Relaxed structures from a DFT study of Al(acac)(CH3) adsorbed on Al/Ir-terminated IrAl(110)

They can include metastable forms and reference structures, such as a clean host or a free molecule. Learned potentials proposed many of the starting structures, and made any amorphous part.

A slab (Al33C6H10Ir32O2), relaxed in rev-vdW-DF2 with the first 32 atoms held:
83
Lattice="10.4141 0 0 -3.4714 9.8185 0 0 0 25" pbc="T T F"
Ir 0.868 1.227 6
Al 3.471 1.227 6
Ir 6.075 1.227 6
Al 8.678 1.227 6
Al 0 3.682 6
Ir 2.603 3.682 6
Al 5.207 3.682 6
Ir 7.81 3.682 6
Ir -0.868 6.136 6
Al 1.736 6.136 6
Ir 4.339 6.136 6
Al 6.943 6.136 6
Al -1.736 8.591 6
Ir 0.868 8.591 6
Al 3.471 8.591 6
Ir 6.075 8.591 6
Al 0 0 8.126
Ir 2.603 0 8.126
Al 5.207 0 8.126
Ir 7.81 0 8.126
Ir -0.868 2.455 8.126
Al 1.736 2.455 8.126
Ir 4.339 2.455 8.126
Al 6.943 2.455 8.126
Al -1.736 4.909 8.126
Ir 0.868 4.909 8.126
Al 3.471 4.909 8.126
Ir 6.075 4.909 8.126
Ir -2.603 7.364 8.126
Al 0 7.364 8.126
Ir 2.603 7.364 8.126
Al 5.207 7.364 8.126
Ir 0.836 1.248 10.204
Al 3.458 1.214 10.236
Ir 6.093 1.214 10.219
Ir 2.597 3.687 10.184
Ir -0.868 6.128 10.201
Al 1.749 6.148 10.247
Ir 4.353 6.138 10.194
Ir 0.879 8.586 10.19
Ir 6.046 8.6 10.213
Al 8.684 1.224 10.322
Al 0 3.691 10.295
Al 5.201 3.693 10.269
Ir 7.839 3.672 10.252
Al 6.95 6.142 10.265
Al -1.735 8.585 10.271
Al 3.483 8.589 10.318
Ir 4.265 2.429 12.23
Al 6.843 2.466 12.349
Ir 6.058 4.931 12.323
Ir 0.907 4.96 12.255
Ir -2.581 7.324 12.276
Ir 2.59 7.33 12.291
Ir -0.831 9.812 12.265
Ir 7.903 0.05 12.438
Al -3.382 9.735 12.441
Ir -0.7 2.382 12.464
Al 1.783 2.453 12.485
Al 3.506 4.909 12.532
Al -0.008 7.371 12.544
Al 5.191 7.364 12.538
Al 1.749 9.76 12.455
Al -1.721 4.903 12.705
O 6.724 2.209 14.189
C 7.694 1.135 14.358
C 9.049 1.751 14.496
O 8.512 4.217 14.52
C -0.986 3.133 14.551
Al 6.642 4.042 14.605
H 9.781 1.078 14.957
H 0.684 4.438 14.998
H 0.977 2.715 15.383
C 0.221 3.513 15.375
H 2.829 9.649 15.378
C 7.291 0.275 15.542
H 4.539 9.275 15.689
H -0.116 3.695 16.411
H 4.835 4.163 16.416
C 5.899 4.444 16.366
H 7.255 0.89 16.461
H 5.968 5.52 16.592
H 6.429 3.898 17.163

A slab (Al33C6H10Ir32O2), relaxed in rev-vdW-DF2 with the first 32 atoms held:
83
Lattice="10.4141 0 0 -3.4714 9.8185 0 0 0 25" pbc="T T F"
Ir 0.868 1.227 6
Al 3.471 1.227 6
Ir 6.075 1.227 6
Al 8.678 1.227 6
Al 0 3.682 6
Ir 2.603 3.682 6
Al 5.207 3.682 6
Ir 7.81 3.682 6
Ir -0.868 6.136 6
Al 1.736 6.136 6
Ir 4.339 6.136 6
Al 6.943 6.136 6
Al -1.736 8.591 6
Ir 0.868 8.591 6
Al 3.471 8.591 6
Ir 6.075 8.591 6
Al 0 0 8.126
Ir 2.603 0 8.126
Al 5.207 0 8.126
Ir 7.81 0 8.126
Ir -0.868 2.455 8.126
Al 1.736 2.455 8.126
Ir 4.339 2.455 8.126
Al 6.943 2.455 8.126
Al -1.736 4.909 8.126
Ir 0.868 4.909 8.126
Al 3.471 4.909 8.126
Ir 6.075 4.909 8.126
Ir -2.603 7.364 8.126
Al 0 7.364 8.126
Ir 2.603 7.364 8.126
Al 5.207 7.364 8.126
Ir 0.855 1.232 10.189
Al 3.474 1.246 10.239
Ir 6.08 1.223 10.192
Ir 2.571 3.703 10.203
Ir 7.809 3.682 10.197
Ir -0.849 6.125 10.219
Ir 4.324 6.163 10.209
Ir 0.882 8.584 10.226
Ir 6.086 8.574 10.208
Al 8.674 1.212 10.257
Al -0.013 3.669 10.295
Al 5.202 3.683 10.277
Al 1.749 6.144 10.316
Al 6.938 6.132 10.267
Al -1.749 8.592 10.29
Al 3.479 8.588 10.318
Ir 2.589 0.098 12.241
Ir 7.835 0.026 12.294
Ir 4.327 2.427 12.27
Ir 9.502 2.41 12.277
Ir 6.093 4.908 12.276
Ir 0.919 4.893 12.393
Al 3.543 4.861 12.437
Ir 2.593 7.27 12.44
Ir 7.801 7.347 12.356
Al -0.042 7.439 12.377
Al 5.26 0.011 12.46
Al 1.712 2.469 12.504
Al 6.91 2.455 12.545
Al -1.721 4.899 12.461
Al 6.951 9.791 12.537
Al 5.2 7.381 12.552
O 0.209 7.721 14.2
C 1.514 7.077 14.36
C 1.281 5.588 14.502
Al -1.558 7.28 14.685
H 2.182 5.066 14.847
C 0.099 5.003 15.086
H -0.65 3 15.329
O -1.042 5.599 15.256
H 2.375 8.773 15.402
H 1.131 3.132 15.481
C 2.227 7.695 15.55
C 0.176 3.631 15.69
H 3.212 7.23 15.693
H -2.28 9.36 15.984
C -2.295 8.279 16.199
H 7.074 7.998 16.399
H 1.625 7.542 16.466
H 0.056 3.745 16.78
H -1.715 8.107 17.121

A slab (Al33C6H10Ir32O2), relaxed in rev-vdW-DF2 with the first 32 atoms held:
83
Lattice="10.4141 0 0 -3.4714 9.8185 0 0 0 25" pbc="T T F"
Ir 0.868 1.227 6
Al 3.471 1.227 6
Ir 6.075 1.227 6
Al 8.678 1.227 6
Al 0 3.682 6
Ir 2.603 3.682 6
Al 5.207 3.682 6
Ir 7.81 3.682 6
Ir -0.868 6.136 6
Al 1.736 6.136 6
Ir 4.339 6.136 6
Al 6.943 6.136 6
Al -1.736 8.591 6
Ir 0.868 8.591 6
Al 3.471 8.591 6
Ir 6.075 8.591 6
Al 0 0 8.126
Ir 2.603 0 8.126
Al 5.207 0 8.126
Ir 7.81 0 8.126
Ir -0.868 2.455 8.126
Al 1.736 2.455 8.126
Ir 4.339 2.455 8.126
Al 6.943 2.455 8.126
Al -1.736 4.909 8.126
Ir 0.868 4.909 8.126
Al 3.471 4.909 8.126
Ir 6.075 4.909 8.126
Ir -2.603 7.364 8.126
Al 0 7.364 8.126
Ir 2.603 7.364 8.126
Al 5.207 7.364 8.126
Ir 0.868 1.22 10.198
Ir 6.08 1.228 10.191
Ir 2.59 3.693 10.2
Ir 7.809 3.679 10.193
Ir -0.851 6.118 10.187
Ir 4.296 6.162 10.242
Ir 0.913 8.564 10.236
Ir 6.075 8.599 10.189
Al 3.471 1.232 10.266
Al 8.679 1.229 10.259
Al -0.013 3.657 10.254
Al 5.193 3.688 10.276
Al 1.751 6.136 10.338
Al 6.946 6.134 10.261
Al -1.728 8.587 10.264
Al 3.478 8.599 10.313
Ir 7.845 0.051 12.287
Ir 9.532 2.435 12.271
Ir 4.328 2.466 12.275
Ir 0.835 4.853 12.321
Ir 6.062 4.92 12.264
Ir -2.601 7.362 12.263
Ir -0.848 9.807 12.274
Al 5.222 0.059 12.426
Al -0.037 7.318 12.401
Al 5.252 7.391 12.392
Al 0.03 0.003 12.532
Al 1.746 2.436 12.485
Al 6.935 2.481 12.524
Al 8.668 4.91 12.521
Ir 2.641 7.376 12.508
Al 3.473 4.833 12.783
C 3.352 6.732 14.542
Al 1.284 4.747 14.748
O 3.081 5.356 14.682
C 2.297 7.722 14.736
H 5.489 6.416 14.859
H 2.678 8.726 14.943
H -0.319 9.038 15
H 4.945 8.115 15.103
C 4.668 7.056 15.221
C 1.039 7.456 15.377
O 0.573 6.272 15.526
H 1.765 2.416 15.721
C 0.213 8.592 15.872
H 0.086 2.885 16.046
C 1.121 3.263 16.016
H 4.538 6.842 16.296
H 0.828 9.393 16.305
H -0.539 8.238 16.586
H 1.411 3.559 17.037

A slab (Al33C6H10Ir32O2), relaxed in rev-vdW-DF2 with the first 32 atoms held:
83
Lattice="10.4141 0 0 -3.4714 9.8185 0 0 0 25" pbc="T T F"
Ir 0.868 1.227 6
Al 3.471 1.227 6
Ir 6.075 1.227 6
Al 8.678 1.227 6
Al 0 3.682 6
Ir 2.603 3.682 6
Al 5.207 3.682 6
Ir 7.81 3.682 6
Ir -0.868 6.136 6
Al 1.736 6.136 6
Ir 4.339 6.136 6
Al 6.943 6.136 6
Al -1.736 8.591 6
Ir 0.868 8.591 6
Al 3.471 8.591 6
Ir 6.075 8.591 6
Al 0 0 8.126
Ir 2.603 0 8.126
Al 5.207 0 8.126
Ir 7.81 0 8.126
Ir -0.868 2.455 8.126
Al 1.736 2.455 8.126
Ir 4.339 2.455 8.126
Al 6.943 2.455 8.126
Al -1.736 4.909 8.126
Ir 0.868 4.909 8.126
Al 3.471 4.909 8.126
Ir 6.075 4.909 8.126
Ir -2.603 7.364 8.126
Al 0 7.364 8.126
Ir 2.603 7.364 8.126
Al 5.207 7.364 8.126
Ir 0.837 1.247 10.194
Ir 6.085 1.225 10.216
Ir 2.603 3.682 10.191
Ir 7.813 3.684 10.238
Ir -0.864 6.131 10.211
Al 1.751 6.147 10.25
Ir 4.354 6.127 10.185
Ir 0.864 8.592 10.191
Ir 6.075 8.593 10.198
Al 3.459 1.222 10.257
Al 8.676 1.243 10.303
Al -0.002 3.687 10.303
Al 5.201 3.665 10.267
Al 6.953 6.14 10.281
Al -1.735 8.6 10.263
Al 3.467 8.576 10.261
Ir 2.599 0.001 12.268
Ir 4.318 2.426 12.26
Ir 6.073 4.911 12.304
Ir 0.942 4.959 12.26
Ir -2.574 7.377 12.273
Ir 2.604 7.351 12.274
Ir 4.341 9.757 12.263
Ir -0.825 2.452 12.378
Al 0.014 0 12.475
Al 1.745 2.46 12.474
Al 5.196 7.321 12.506
Al 0.018 7.39 12.539
Al 1.713 9.78 12.484
Al 6.903 2.435 12.594
Al -1.664 4.926 12.614
Al 3.523 4.918 12.551
C 8.883 3.035 14.384
O 8.543 4.469 14.425
C 7.686 2.172 14.725
Al 6.81 5.13 14.72
H 7.948 1.108 14.772
H 0.451 3.472 15.163
H 4.657 1.545 15.426
H -0.082 1.784 15.434
C -0.41 2.833 15.405
H 7.475 7.517 15.412
C 6.551 2.517 15.473
O 6.167 3.743 15.694
H 6.016 0.445 15.836
C 6.778 6.761 15.81
H 5.775 7.221 15.831
C 5.616 1.459 15.969
H -0.788 3.114 16.405
H 7.068 6.542 16.851
H 5.4 1.638 17.033

A slab (Al33C6H10Ir32O2), relaxed in rev-vdW-DF2 with the first 32 atoms held:
83
Lattice="10.4141 0 0 -3.4714 9.8185 0 0 0 25" pbc="T T F"
Ir 0.868 1.227 6
Al 3.471 1.227 6
Ir 6.075 1.227 6
Al 8.678 1.227 6
Al 0 3.682 6
Ir 2.603 3.682 6
Al 5.207 3.682 6
Ir 7.81 3.682 6
Ir -0.868 6.136 6
Al 1.736 6.136 6
Ir 4.339 6.136 6
Al 6.943 6.136 6
Al -1.736 8.591 6
Ir 0.868 8.591 6
Al 3.471 8.591 6
Ir 6.075 8.591 6
Al 0 0 8.126
Ir 2.603 0 8.126
Al 5.207 0 8.126
Ir 7.81 0 8.126
Ir -0.868 2.455 8.126
Al 1.736 2.455 8.126
Ir 4.339 2.455 8.126
Al 6.943 2.455 8.126
Al -1.736 4.909 8.126
Ir 0.868 4.909 8.126
Al 3.471 4.909 8.126
Ir 6.075 4.909 8.126
Ir -2.603 7.364 8.126
Al 0 7.364 8.126
Ir 2.603 7.364 8.126
Al 5.207 7.364 8.126
Ir 0.854 1.235 10.21
Ir 6.076 1.221 10.194
Ir 2.553 3.716 10.239
Ir 7.808 3.665 10.2
Ir -0.859 6.123 10.218
Ir 4.342 6.137 10.188
Ir 0.877 8.606 10.18
Al 3.5 8.601 10.248
Ir 6.123 8.569 10.226
Al 3.46 1.245 10.262
Al 8.682 1.205 10.264
Al -0.001 3.681 10.345
Al 5.181 3.666 10.254
Al 6.953 6.145 10.301
Al 1.743 6.153 10.28
Al -1.735 8.599 10.304
Ir 5.978 4.891 12.244
Ir 2.672 7.418 12.247
Ir 2.642 0.043 12.284
Ir 4.32 2.449 12.28
Al 0.044 7.457 12.334
Ir 4.357 9.795 12.271
Ir 9.534 2.403 12.36
Al 8.596 4.804 12.361
Ir 0.905 5.016 12.419
Ir -2.545 7.326 12.395
Al 5.232 0.028 12.55
Al 6.909 2.394 12.464
Al 1.71 2.467 12.543
Al 3.454 4.901 12.503
Al 5.255 7.37 12.515
Al -3.439 9.801 12.547
O 8.323 4.941 14.202
C -0.024 6.158 14.186
C -1.562 6.295 14.23
H 0.45 7.14 14.406
Al 9.121 3.287 14.703
C 0.742 5.141 14.903
H 2.5 6.413 15.096
O 0.206 4.049 15.388
C -2.018 7.006 15.491
H 7.3 7.047 15.53
H -1.63 8.034 15.517
H 2.745 4.697 15.573
C 2.036 5.536 15.57
H 7.064 2.201 15.789
C 8.115 2.343 16.092
H 8.536 1.34 16.268
H -1.653 6.458 16.38
H 1.803 5.775 16.623
H 8.12 2.891 17.047
